Relaxed structures: P21/m Pt6Si5(001) on R3m GeTe(11-20)

5 cells of Pt6Si5(001) on 4 of GeTe(11-20), with [100] along [2-201]; the film is strained by +0.1% and −4.6% in the plane and +2.0% along its normal. The learned potential PET-MAD placed the film on the substrate, for up to three pairs of terminations. DFT then relaxed up to 6 Å on each side of the interface, with the rest of the substrate held and the rest of the film rigid, and the same atoms of each slab alone.

The strained slab of P21/m Pt6Si5(001) alone (60 Pt and 50 Si atoms), relaxed in r2SCAN+rVV10:
110
Lattice="0.281 6.0019 0 -17.278 0 0 0 0 28" pbc="T T F"
Si -15.015 0.481 6.903
Si -11.562 0.481 6.905
Si -8.107 0.479 6.907
Si -4.649 0.483 6.902
Si -1.196 0.481 6.907
Si -14.855 4.063 7.429
Si -11.4 4.059 7.421
Si -7.947 4.051 7.412
Si -4.485 4.069 7.436
Si -1.034 4.052 7.408
Pt -16.75 2.083 7.471
Pt -13.297 2.086 7.474
Pt -9.843 2.085 7.471
Pt -6.385 2.081 7.473
Pt -2.933 2.087 7.473
Pt -16.549 4.273 9.17
Pt -13.078 4.272 9.175
Pt -9.622 4.273 9.17
Pt -6.183 4.271 9.172
Pt -2.7 4.273 9.174
Pt -15.057 0.589 9.331
Pt -11.599 0.59 9.332
Pt -8.146 0.592 9.332
Pt -4.689 0.586 9.332
Pt -1.233 0.593 9.332
Si -16.762 2.038 10.072
Si -13.308 2.036 10.072
Si -9.853 2.039 10.072
Si -6.396 2.035 10.071
Si -2.942 2.037 10.072
Si -14.898 4.936 10.991
Si -11.44 4.938 10.994
Si -7.986 4.939 10.995
Si -4.531 4.935 10.99
Si -1.073 4.941 10.997
Pt -15.007 1.231 12.032
Pt -11.552 1.232 12.033
Pt -8.096 1.232 12.033
Pt -4.641 1.231 12.032
Pt -1.184 1.233 12.033
Pt -16.666 3.586 12.022
Pt -13.212 3.586 12.021
Pt -9.756 3.586 12.021
Pt -6.3 3.586 12.021
Pt -2.846 3.586 12.021
Si -16.49 5.852 13.013
Si -13.034 5.852 13.013
Si -9.578 5.852 13.013
Si -6.123 5.852 13.013
Si -2.667 5.852 13.013
Si -14.912 2.832 13.905
Si -11.456 2.832 13.905
Si -8.001 2.832 13.905
Si -4.545 2.832 13.905
Si -1.089 2.832 13.905
Pt -15.084 0.521 14.729
Pt -11.628 0.521 14.729
Pt -8.172 0.521 14.729
Pt -4.717 0.521 14.729
Pt -1.261 0.521 14.729
Pt -16.612 4.255 14.82
Pt -13.156 4.255 14.82
Pt -9.701 4.255 14.82
Pt -6.245 4.255 14.82
Pt -2.79 4.255 14.82
Si -16.767 0.723 16.414
Si -13.312 0.723 16.414
Si -9.856 0.723 16.414
Si -6.401 0.723 16.414
Si -2.945 0.723 16.414
Pt -14.944 2.592 16.429
Pt -11.488 2.592 16.429
Pt -8.033 2.592 16.429
Pt -4.577 2.592 16.429
Pt -1.122 2.592 16.429
Si -16.663 4.072 17.255
Si -13.207 4.072 17.255
Si -9.752 4.072 17.255
Si -6.296 4.072 17.255
Si -2.841 4.072 17.255
Pt -16.532 5.957 18.632
Pt -13.077 5.957 18.632
Pt -9.621 5.957 18.632
Pt -6.165 5.957 18.632
Pt -2.71 5.957 18.632
Si -15.062 1.481 18.942
Si -11.606 1.481 18.942
Si -8.151 1.481 18.942
Si -4.695 1.481 18.942
Si -1.239 1.481 18.942
Pt -14.905 3.76 19.006
Pt -11.45 3.76 19.006
Pt -7.994 3.76 19.006
Pt -4.538 3.76 19.006
Pt -1.083 3.76 19.006
Pt -16.719 2.066 20.575
Pt -13.264 2.066 20.575
Pt -9.808 2.066 20.575
Pt -6.352 2.066 20.575
Pt -2.897 2.066 20.575
Pt -14.758 5.846 21.017
Pt -11.302 5.846 21.017
Pt -7.847 5.846 21.017
Pt -4.391 5.846 21.017
Pt -0.936 5.846 21.017
Si -16.497 4.319 21.09
Si -13.041 4.319 21.09
Si -9.585 4.319 21.09
Si -6.13 4.319 21.09
Si -2.674 4.319 21.09
